Relaxed structures: P-3m1 TiTe2(0001) on P-3m1 MgI2(0001)

9 cells of TiTe2(0001) on 7 of MgI2(0001), with [2-1-10] along [5-4-10]; the film is strained by −3.1% and −3.1% in the plane and +3.7% along its normal. The learned potential PET-MAD placed the film on the substrate, for up to three pairs of terminations. DFT then relaxed up to 6 Å on each side of the interface, with the rest of the substrate held and the rest of the film rigid, and the same atoms of each slab alone.

The interface (42 I, 21 Mg, 36 Te and 18 Ti atoms), relaxed in r2SCAN+rVV10:
117
Lattice="-2.0777 10.7959 0 -8.3107 -7.1972 0 0 0 44.8" pbc="T T F"
I -8.313 -2.403 6.874
I -4.158 -2.403 6.874
I -6.236 1.196 6.874
I -2.08 1.196 6.874
I -8.313 4.794 6.874
I -4.158 4.794 6.874
I -2.081 8.393 6.874
Mg -6.238 -3.604 8.528
Mg -8.316 -0.006 8.528
Mg -4.16 -0.006 8.528
Mg -0.005 -0.006 8.528
Mg -6.238 3.593 8.528
Mg -2.083 3.593 8.528
Mg -4.16 7.192 8.528
I -8.316 -4.802 10.188
I -6.238 -1.204 10.188
I -2.083 -1.204 10.188
I -8.316 2.395 10.188
I -4.16 2.395 10.188
I -6.238 5.993 10.188
I -2.083 5.993 10.188
I -8.311 -2.399 13.709
I -4.155 -2.399 13.709
I -6.233 1.2 13.709
I -2.078 1.199 13.709
I -8.311 4.798 13.709
I -4.155 4.798 13.709
I -2.078 8.397 13.709
Mg -6.233 -3.599 15.374
Mg -8.311 0 15.374
Mg -4.155 0 15.374
Mg 0 0 15.374
Mg -6.233 3.599 15.374
Mg -2.078 3.599 15.374
Mg -4.155 7.197 15.374
I -8.311 -4.798 17.04
I -6.233 -1.199 17.04
I -2.078 -1.2 17.04
I -8.311 2.399 17.04
I -4.155 2.399 17.04
I -6.233 5.998 17.04
I -2.078 5.998 17.04
I -8.316 -2.412 20.534
I -4.169 -2.409 20.538
I -6.236 1.188 20.531
I -2.097 1.188 20.534
I -8.322 4.799 20.529
I -4.163 4.792 20.533
I -2.088 8.381 20.527
Mg -6.245 -3.606 22.209
Mg -8.315 -0.016 22.19
Mg -4.169 -0.01 22.209
Mg -0.017 -0.01 22.182
Mg -6.238 3.597 22.189
Mg -2.091 3.587 22.199
Mg -4.165 7.184 22.2
I -8.318 2.4 23.825
I -8.344 -4.813 23.861
I -6.234 -1.202 23.878
I -2.09 -1.231 23.858
I -4.167 2.401 23.875
I -6.251 5.993 23.872
I -2.071 5.975 23.864
Te -7.102 -5.065 27.645
Te -4.343 -2.654 27.624
Te -7.821 -1.457 27.634
Te -5.046 0.936 27.63
Te -2.266 3.343 27.62
Te -5.73 4.527 27.633
Te -2.969 6.954 27.642
Te -1.565 -0.244 27.651
Te -8.507 2.137 27.675
Ti -8.497 -3.449 29.389
Ti -5.733 -1.051 29.389
Ti -9.198 0.148 29.411
Ti -2.962 1.358 29.389
Ti -6.418 2.546 29.406
Ti -9.88 3.754 29.419
Ti -3.651 4.952 29.386
Ti -7.104 6.149 29.393
Ti -4.348 8.559 29.399
Te -6.417 -3.042 31.137
Te -3.654 -0.635 31.14
Te -7.109 0.552 31.149
Te -0.882 1.765 31.146
Te -4.336 2.961 31.141
Te -1.573 5.348 31.143
Te -5.029 6.557 31.14
Te -7.794 4.161 31.153
Te -2.268 8.955 31.157
Te -7.096 -4.995 34.48
Te -4.326 -2.596 34.48
Te -7.789 -1.397 34.48
Te -1.556 -0.197 34.48
Te -5.019 1.002 34.48
Te -8.481 2.202 34.48
Te -2.248 3.401 34.48
Te -5.711 4.601 34.48
Te -2.941 7 34.48
Ti -8.483 -3.407 36.239
Ti -5.713 -1.008 36.239
Ti -9.176 0.192 36.239
Ti -2.943 1.391 36.239
Ti -6.405 2.591 36.239
Ti -9.868 3.79 36.239
Ti -3.635 4.99 36.239
Ti -7.098 6.189 36.239
Ti -4.328 8.588 36.239
Te -6.403 -3 38.005
Te -3.633 -0.601 38.005
Te -7.096 0.599 38.005
Te -0.863 1.798 38.005
Te -4.326 2.998 38.005
Te -7.788 4.197 38.005
Te -1.555 5.397 38.005
Te -5.018 6.596 38.005
Te -2.248 8.996 38.005

The strained slab of P-3m1 TiTe2(0001) alone (36 Te and 18 Ti atoms), relaxed in r2SCAN+rVV10:
54
Lattice="-2.0777 10.7959 0 -8.3107 -7.1972 0 0 0 24" pbc="T T F"
Te -7.122 -5.067 6.829
Te -4.352 -2.667 6.828
Te -7.815 -1.468 6.829
Te -1.582 -0.269 6.829
Te -5.045 0.931 6.829
Te -8.507 2.131 6.828
Te -2.274 3.33 6.829
Te -5.737 4.53 6.828
Te -2.966 6.929 6.828
Ti -8.505 -3.455 8.59
Ti -5.734 -1.056 8.59
Ti -9.197 0.144 8.59
Ti -2.964 1.344 8.591
Ti -6.427 2.543 8.59
Ti -9.889 3.743 8.59
Ti -3.657 4.942 8.591
Ti -7.119 6.142 8.59
Ti -4.349 8.541 8.59
Te -6.424 -3.05 10.334
Te -3.654 -0.651 10.334
Te -7.117 0.548 10.334
Te -0.883 1.748 10.334
Te -4.346 2.948 10.334
Te -7.809 4.147 10.334
Te -1.576 5.347 10.334
Te -5.039 6.546 10.334
Te -2.269 8.945 10.334
Te -7.112 -5.044 13.63
Te -4.342 -2.645 13.63
Te -7.805 -1.445 13.63
Te -1.572 -0.245 13.63
Te -5.035 0.954 13.63
Te -8.497 2.154 13.63
Te -2.264 3.353 13.63
Te -5.727 4.553 13.63
Te -2.957 6.952 13.63
Ti -8.499 -3.455 15.389
Ti -5.729 -1.056 15.389
Ti -9.192 0.143 15.389
Ti -2.959 1.343 15.389
Ti -6.421 2.542 15.389
Ti -9.884 3.742 15.389
Ti -3.651 4.941 15.389
Ti -7.114 6.141 15.389
Ti -4.344 8.54 15.389
Te -6.419 -3.048 17.155
Te -3.649 -0.649 17.155
Te -7.112 0.55 17.155
Te -0.879 1.75 17.155
Te -4.342 2.95 17.155
Te -7.804 4.149 17.155
Te -1.571 5.349 17.155
Te -5.034 6.548 17.155
Te -2.264 8.947 17.155
